Relaxed structures: P4/nmm ZrS(001) on Fm-3m HfB12(100)

2 cells of ZrS(001) on 1 of HfB12(100), with [1-10] along [011]; the film is strained by +2.5% and +2.5% in the plane and −3.3% along its normal. The learned potential PET-MAD placed the film on the substrate, for up to three pairs of terminations. DFT then relaxed up to 6 Å on each side of the interface, with the rest of the substrate held and the rest of the film rigid, and the same atoms of each slab alone.

The interface (36 B, 3 Hf, 12 S and 12 Zr atoms), relaxed in r2SCAN+rVV10:
63
Lattice="5.2068 0 0 0 5.2068 0 0 0 40.32" pbc="T T F"
B 3.691 0.273 7.301
B 4.933 1.516 7.297
B 2.062 0.059 7.567
B 5.146 3.142 7.569
Hf 2.689 2.523 7.833
B 1.004 4.203 8.443
B 0.925 0.887 8.536
B 4.324 4.284 8.54
B 4.389 0.821 8.793
B 1.727 1.683 9.847
B 1.737 3.471 9.811
B 3.525 3.482 9.848
B 3.52 1.689 9.953
Hf 5.205 0.003 11.143
B 2.566 0.817 11.135
B 0.858 2.616 11.103
B 4.39 2.641 11.135
B 2.59 4.35 11.105
B 1.719 1.719 12.376
B 3.487 1.719 12.376
B 1.719 3.487 12.376
B 3.487 3.487 12.376
B 0.897 0.905 13.586
B 4.337 0.87 13.58
B 0.885 4.322 13.608
B 4.302 4.31 13.586
Hf 2.61 2.597 14.563
B 1.771 0.08 14.845
B 5.126 3.436 14.845
B 0.034 1.748 14.865
B 3.46 5.172 14.865
B 1.043 4.163 15.952
B 4.198 1.008 16.084
B 0.7 0.661 16.302
B 4.545 4.507 16.302
B 2.028 3.178 16.886
B 3.216 1.989 17.063
B 1.627 1.562 17.497
B 3.644 3.578 17.497
Zr 0.682 4.523 18.463
S 0.89 1.942 19.308
S 3.262 4.315 19.306
Zr 3.582 1.621 19.445
Zr 1.157 1.092 21.728
Zr 4.109 4.046 21.728
S 3.806 1.396 22.055
S 1.439 3.763 22.163
S 1.273 1.326 24.407
S 3.877 3.929 24.407
Zr 3.877 1.327 24.875
Zr 1.274 3.93 24.875
Zr 1.27 1.326 27.041
Zr 3.873 3.929 27.041
S 3.872 1.322 27.507
S 1.269 3.926 27.507
S 1.274 1.31 29.798
S 3.877 3.913 29.798
Zr 3.877 1.309 30.408
Zr 1.273 3.912 30.408
Zr 1.254 1.305 32.386
Zr 3.857 3.908 32.386
S 3.857 1.302 33.058
S 1.254 3.905 33.058

The strained slab of P4/nmm ZrS(001) alone (12 S and 12 Zr atoms), relaxed in r2SCAN+rVV10:
24
Lattice="5.2068 0 0 0 5.2068 0 0 0 28" pbc="T T F"
S 1.292 1.308 6.933
S 3.895 3.911 6.933
Zr 3.893 1.312 7.589
Zr 1.288 3.917 7.589
Zr 1.313 1.278 9.628
Zr 3.919 3.884 9.628
S 3.916 1.28 10.136
S 1.314 3.882 10.136
S 1.304 1.296 12.459
S 3.907 3.899 12.459
Zr 3.908 1.298 12.927
Zr 1.304 3.901 12.927
Zr 1.3 1.296 15.093
Zr 3.904 3.9 15.093
S 3.903 1.293 15.558
S 1.299 3.897 15.558
S 1.304 1.28 17.85
S 3.908 3.883 17.85
Zr 3.907 1.279 18.46
Zr 1.304 3.883 18.46
Zr 1.285 1.275 20.438
Zr 3.888 3.878 20.438
S 3.888 1.272 21.11
S 1.284 3.876 21.11

The interface (36 B, 3 Hf, 12 S and 12 Zr atoms), relaxed in r2SCAN+rVV10:
63
Lattice="5.2068 0 0 0 5.2068 0 0 0 40.32" pbc="T T F"
B 0.997 0.992 7.24
B 4.22 4.213 7.236
B 4.622 0.585 7.334
B 0.588 4.624 7.321
B 1.96 1.957 8.076
B 3.253 3.252 8.075
B 3.636 1.574 8.297
B 1.576 3.632 8.286
B 2.561 0.844 9.486
B 0.848 2.566 9.487
B 4.365 2.642 9.486
B 2.637 4.362 9.486
Hf 0.002 5.203 9.74
B 1.711 1.711 10.754
B 3.48 1.729 10.751
B 1.731 3.478 10.757
B 3.499 3.498 10.751
B 0.884 0.884 11.955
B 4.323 0.884 11.955
B 0.884 4.323 11.955
B 4.323 4.323 11.955
Hf 2.6 2.587 13.075
B 0.02 1.792 13.202
B 0.015 3.477 13.247
B 1.75 5.178 13.24
B 3.436 5.167 13.226
B 4.297 0.94 14.42
B 0.873 0.925 14.482
B 0.883 4.347 14.54
B 4.323 4.35 14.531
B 3.458 1.828 15.582
B 1.66 1.793 15.727
B 1.622 3.61 15.894
B 3.547 3.564 15.856
Hf 5.198 0.102 16.647
B 2.656 4.663 16.747
B 2.751 1.098 16.953
B 0.728 2.521 16.988
B 4.166 2.336 17.077
S 0.28 0.444 19.234
S 2.675 3.66 19.334
Zr 2.955 1.099 19.356
Zr 0.06 3.049 19.375
Zr 0.121 0.912 21.697
Zr 2.827 3.244 21.772
S 2.75 0.697 22.194
S 0.203 3.463 22.163
S 0.174 0.782 24.503
S 2.778 3.385 24.503
Zr 2.778 0.783 24.971
Zr 0.175 3.387 24.971
Zr 0.171 0.782 27.137
Zr 2.774 3.385 27.137
S 2.773 0.779 27.602
S 0.17 3.382 27.602
S 0.175 0.766 29.894
S 2.778 3.369 29.894
Zr 2.778 0.765 30.504
Zr 0.174 3.369 30.504
Zr 0.155 0.761 32.482
Zr 2.759 3.364 32.482
S 2.759 0.758 33.154
S 0.155 3.361 33.154
